Relaxed structures from a DFT study of PO adsorbed on Si-terminated C54-TiSi2(111)

They can include metastable forms and reference structures, such as a clean host or a free molecule. Learned potentials proposed many of the starting structures, and made any amorphous part.

A slab (OPSi48Ti24), relaxed in rev-vdW-DF2 with the first 30 atoms held:
74
Lattice="11.8869 0 0 -3.2621 11.4608 0 0 0 22.5" pbc="T T F"
Si 0.07 2.651 6
Si 6.014 2.651 6
Si 2.945 6.471 6
Si 8.889 6.471 6
Si -0.123 10.292 6
Si 5.82 10.292 6
Si 3.042 1.896 6.934
Si 8.986 1.896 6.934
Si -0.026 5.716 6.934
Si 5.917 5.716 6.934
Si 2.849 9.536 6.934
Si 8.792 9.536 6.934
Ti 5.072 0.384 7.256
Ti 11.016 0.384 7.256
Ti 2.004 4.204 7.256
Ti 7.947 4.204 7.256
Ti -1.065 8.024 7.256
Ti 4.879 8.024 7.256
Ti -0.968 3.448 8.19
Ti 4.975 3.448 8.19
Ti 1.907 7.269 8.19
Ti 7.85 7.269 8.19
Ti -1.162 11.089 8.19
Ti 4.782 11.089 8.19
Si 1.062 1.936 8.512
Si 7.005 1.936 8.512
Si 3.937 5.757 8.512
Si 9.88 5.757 8.512
Si 0.868 9.577 8.512
Si 6.812 9.577 8.512
Si 3.792 8.848 9.447
Si 4.005 1.211 9.453
Si 9.935 1.214 9.466
Si 0.945 5.03 9.456
Si 6.865 5.044 9.454
Si -2.146 8.86 9.46
Si 2.93 3.45 9.731
Si -0.139 7.259 9.74
Si 5.789 7.282 9.725
Si 2.714 11.079 9.722
Si 8.672 11.099 9.73
Si 8.845 3.471 9.772
Si -0.027 2.698 10.523
Si 5.903 2.716 10.515
Si 2.822 6.515 10.537
Si -0.246 10.335 10.533
Si 5.694 10.328 10.534
Si 8.773 6.538 10.574
Ti 2.001 1.179 11.106
Ti 7.903 1.151 11.089
Ti 4.858 4.995 11.132
Ti 1.796 8.818 11.116
Ti 7.726 8.841 11.136
Ti -1.06 4.981 11.184
Ti 4.928 0.447 11.885
Ti 10.883 0.429 11.899
Ti 1.865 4.272 11.875
Ti -1.206 8.122 11.863
Ti 4.708 8.087 11.883
Ti 7.851 4.324 12.007
Si 9.717 2.622 12.309
Si 3.78 2.748 12.275
Si 0.7 6.576 12.301
Si 6.642 6.567 12.274
Si -2.324 10.391 12.255
Si 3.605 10.385 12.258
Si 0.262 2.541 12.876
Si 6.107 2.619 12.859
Si 3.035 6.45 12.897
Si 0.007 10.261 12.893
Si 5.935 10.252 12.891
Si 8.865 6.784 13.062
P 10.032 4.92 13.595
O 8.994 3.493 13.67

A slab (OPSi48Ti24), relaxed in rev-vdW-DF2 with the first 30 atoms held:
74
Lattice="11.8869 0 0 -3.2621 11.4608 0 0 0 22.5" pbc="T T F"
Si 0.07 2.651 6
Si 6.014 2.651 6
Si 2.945 6.471 6
Si 8.889 6.471 6
Si -0.123 10.292 6
Si 5.82 10.292 6
Si 3.042 1.896 6.934
Si 8.986 1.896 6.934
Si -0.026 5.716 6.934
Si 5.917 5.716 6.934
Si 2.849 9.536 6.934
Si 8.792 9.536 6.934
Ti 5.072 0.384 7.256
Ti 11.016 0.384 7.256
Ti 2.004 4.204 7.256
Ti 7.947 4.204 7.256
Ti -1.065 8.024 7.256
Ti 4.879 8.024 7.256
Ti -0.968 3.448 8.19
Ti 4.975 3.448 8.19
Ti 1.907 7.269 8.19
Ti 7.85 7.269 8.19
Ti -1.162 11.089 8.19
Ti 4.782 11.089 8.19
Si 1.062 1.936 8.512
Si 7.005 1.936 8.512
Si 3.937 5.757 8.512
Si 9.88 5.757 8.512
Si 0.868 9.577 8.512
Si 6.812 9.577 8.512
Si 3.808 8.873 9.443
Si 3.989 1.209 9.453
Si 9.941 1.195 9.455
Si 0.919 5.009 9.458
Si 6.886 5.029 9.461
Si -2.133 8.85 9.457
Si 8.872 3.446 9.725
Si 2.909 3.453 9.726
Si -0.136 7.266 9.725
Si 5.797 7.266 9.724
Si 2.722 11.101 9.703
Si 8.666 11.09 9.745
Si 5.894 2.701 10.538
Si 8.816 6.523 10.509
Si -0.256 10.337 10.536
Si -0.065 2.684 10.556
Si 2.814 6.544 10.578
Si 5.697 10.334 10.63
Ti 1.986 1.172 11.131
Ti 7.923 1.193 11.064
Ti 4.858 5.006 11.105
Ti 7.768 8.803 11.126
Ti 1.792 8.859 11.091
Ti -1.063 5.001 11.16
Ti 4.964 0.423 11.879
Ti 10.845 0.371 11.936
Ti 1.885 4.229 11.933
Ti 7.832 4.245 11.899
Ti -1.163 8.073 11.887
Ti 4.71 8.079 11.856
Si 3.849 2.701 12.215
Si 9.774 2.704 12.249
Si 6.636 6.489 12.332
Si 0.885 6.608 12.262
Si -2.309 10.36 12.282
Si 3.726 10.414 12.25
Si 0.22 2.56 12.92
Si 6.188 2.577 12.899
Si 9.005 6.439 12.866
Si 0.035 10.245 12.891
Si 3.252 6.217 12.952
Si 5.982 10.04 13.105
O 4.094 7.418 13.925
P 5.788 7.768 14.096

A slab (OPSi48Ti24), relaxed in rev-vdW-DF2 with the first 30 atoms held:
74
Lattice="11.8869 0 0 -3.2621 11.4608 0 0 0 22.5" pbc="T T F"
Si 0.07 2.651 6
Si 6.014 2.651 6
Si 2.945 6.471 6
Si 8.889 6.471 6
Si -0.123 10.292 6
Si 5.82 10.292 6
Si 3.042 1.896 6.934
Si 8.986 1.896 6.934
Si -0.026 5.716 6.934
Si 5.917 5.716 6.934
Si 2.849 9.536 6.934
Si 8.792 9.536 6.934
Ti 5.072 0.384 7.256
Ti 11.016 0.384 7.256
Ti 2.004 4.204 7.256
Ti 7.947 4.204 7.256
Ti -1.065 8.024 7.256
Ti 4.879 8.024 7.256
Ti -0.968 3.448 8.19
Ti 4.975 3.448 8.19
Ti 1.907 7.269 8.19
Ti 7.85 7.269 8.19
Ti -1.162 11.089 8.19
Ti 4.782 11.089 8.19
Si 1.062 1.936 8.512
Si 7.005 1.936 8.512
Si 3.937 5.757 8.512
Si 9.88 5.757 8.512
Si 0.868 9.577 8.512
Si 6.812 9.577 8.512
Si 0.941 5.026 9.45
Si 3.79 8.85 9.437
Si 4.006 1.207 9.452
Si 9.922 1.214 9.457
Si 6.889 5.043 9.486
Si -2.139 8.847 9.452
Si 2.916 3.447 9.732
Si -0.14 7.273 9.734
Si 5.789 7.272 9.724
Si 2.716 11.086 9.726
Si 8.669 11.085 9.703
Si 8.884 3.472 9.791
Si -0.058 2.668 10.54
Si 5.876 2.7 10.525
Si 2.814 6.511 10.539
Si -0.237 10.329 10.535
Si 5.671 10.34 10.527
Si 8.809 6.536 10.62
Ti 2.003 1.165 11.096
Ti 7.911 1.187 11.124
Ti 4.856 5.001 11.13
Ti 1.806 8.822 11.12
Ti 7.713 8.851 11.086
Ti -1.028 4.991 11.16
Ti 4.922 0.448 11.895
Ti 10.906 0.391 11.867
Ti 1.847 4.25 11.902
Ti -1.218 8.07 11.894
Ti 4.68 8.097 11.864
Ti 7.888 4.322 12.044
Si 6.624 6.625 12.241
Si -2.3 10.36 12.212
Si 3.81 2.749 12.268
Si 0.741 6.567 12.265
Si 3.613 10.403 12.266
Si 9.726 2.531 12.391
Si 0.32 2.435 12.882
Si 6.157 2.613 12.87
Si 3.063 6.422 12.898
Si 0.023 10.218 12.899
Si 5.95 10.235 12.881
Si 8.825 6.739 13.076
P 10.279 4.362 13.573
O 8.679 5.152 13.835

A slab (OPSi48Ti24), relaxed in rev-vdW-DF2 with the first 30 atoms held:
74
Lattice="11.8869 0 0 -3.2621 11.4608 0 0 0 22.5" pbc="T T F"
Si 0.07 2.651 6
Si 6.014 2.651 6
Si 2.945 6.471 6
Si 8.889 6.471 6
Si -0.123 10.292 6
Si 5.82 10.292 6
Si 3.042 1.896 6.934
Si 8.986 1.896 6.934
Si -0.026 5.716 6.934
Si 5.917 5.716 6.934
Si 2.849 9.536 6.934
Si 8.792 9.536 6.934
Ti 5.072 0.384 7.256
Ti 11.016 0.384 7.256
Ti 2.004 4.204 7.256
Ti 7.947 4.204 7.256
Ti -1.065 8.024 7.256
Ti 4.879 8.024 7.256
Ti -0.968 3.448 8.19
Ti 4.975 3.448 8.19
Ti 1.907 7.269 8.19
Ti 7.85 7.269 8.19
Ti -1.162 11.089 8.19
Ti 4.782 11.089 8.19
Si 1.062 1.936 8.512
Si 7.005 1.936 8.512
Si 3.937 5.757 8.512
Si 9.88 5.757 8.512
Si 0.868 9.577 8.512
Si 6.812 9.577 8.512
Si 3.994 1.213 9.447
Si 6.859 5.034 9.443
Si 9.958 1.216 9.462
Si 0.932 5.024 9.46
Si -2.139 8.844 9.458
Si 3.799 8.847 9.455
Si 2.933 3.454 9.722
Si -0.146 7.268 9.726
Si 5.8 7.281 9.734
Si 2.717 11.093 9.706
Si 8.679 11.091 9.741
Si 8.842 3.449 9.771
Si -0.006 2.7 10.502
Si 2.819 6.536 10.537
Si 8.764 6.495 10.519
Si -0.26 10.339 10.544
Si 5.712 10.324 10.538
Si 5.917 2.741 10.639
Ti 7.945 1.163 11.068
Ti -1.06 4.988 11.147
Ti 4.842 5.025 11.069
Ti 1.787 8.826 11.118
Ti 7.746 8.808 11.13
Ti 2.013 1.194 11.15
Ti 4.907 0.395 11.872
Ti 10.881 0.438 11.906
Ti 1.919 4.252 11.895
Ti -1.179 8.084 11.886
Ti 4.731 8.084 11.897
Ti 7.766 4.259 11.993
Si 3.989 2.767 12.231
Si 3.636 10.373 12.201
Si 0.764 6.55 12.25
Si 6.656 6.558 12.268
Si -2.319 10.376 12.255
Si 9.663 2.669 12.427
Si 0.151 2.659 12.85
Si 3.107 6.407 12.895
Si 8.977 6.528 12.859
Si 0.015 10.224 12.914
Si 5.967 10.234 12.904
Si 6.377 2.051 13.053
O 8.899 3.482 13.795
P 7.305 3.556 14.396

A slab (OPSi48Ti24), relaxed in rev-vdW-DF2 with the first 30 atoms held:
74
Lattice="11.8869 0 0 -3.2621 11.4608 0 0 0 22.5" pbc="T T F"
Si 0.07 2.651 6
Si 6.014 2.651 6
Si 2.945 6.471 6
Si 8.889 6.471 6
Si -0.123 10.292 6
Si 5.82 10.292 6
Si 3.042 1.896 6.934
Si 8.986 1.896 6.934
Si -0.026 5.716 6.934
Si 5.917 5.716 6.934
Si 2.849 9.536 6.934
Si 8.792 9.536 6.934
Ti 5.072 0.384 7.256
Ti 11.016 0.384 7.256
Ti 2.004 4.204 7.256
Ti 7.947 4.204 7.256
Ti -1.065 8.024 7.256
Ti 4.879 8.024 7.256
Ti -0.968 3.448 8.19
Ti 4.975 3.448 8.19
Ti 1.907 7.269 8.19
Ti 7.85 7.269 8.19
Ti -1.162 11.089 8.19
Ti 4.782 11.089 8.19
Si 1.062 1.936 8.512
Si 7.005 1.936 8.512
Si 3.937 5.757 8.512
Si 9.88 5.757 8.512
Si 0.868 9.577 8.512
Si 6.812 9.577 8.512
Si -2.154 8.851 9.44
Si 3.999 1.206 9.458
Si 9.935 1.213 9.452
Si 0.944 5.025 9.461
Si 6.865 5.023 9.453
Si 3.802 8.847 9.468
Si 2.93 3.453 9.737
Si 8.855 3.452 9.718
Si -0.158 7.252 9.749
Si 5.812 7.28 9.732
Si 2.729 11.091 9.735
Si 8.667 11.102 9.73
Si -0.048 2.688 10.535
Si 5.886 2.701 10.543
Si 2.862 6.52 10.505
Si -0.25 10.325 10.541
Si 5.699 10.347 10.542
Si 8.767 6.549 10.6
Ti 1.997 1.188 11.124
Ti 7.935 1.187 11.126
Ti -1.082 4.991 11.069
Ti 7.743 8.851 11.105
Ti 4.885 5.019 11.156
Ti 1.796 8.795 11.157
Ti 4.934 0.441 11.9
Ti 10.857 0.464 11.895
Ti 1.862 4.278 11.901
Ti 7.803 4.256 11.885
Ti -1.265 8.111 11.9
Ti 4.785 8.08 11.9
Si 9.758 2.762 12.237
Si 3.814 2.754 12.255
Si 6.868 6.605 12.298
Si -2.342 10.417 12.26
Si 3.624 10.375 12.259
Si 0.631 6.511 12.482
Si 0.196 2.635 12.898
Si 6.144 2.614 12.908
Si 3.02 6.499 12.852
Si -0.024 10.287 12.9
Si 5.963 10.254 12.904
Si 9.201 6.171 13.06
P -0.714 7.292 14.231
O 10.013 6.055 14.54
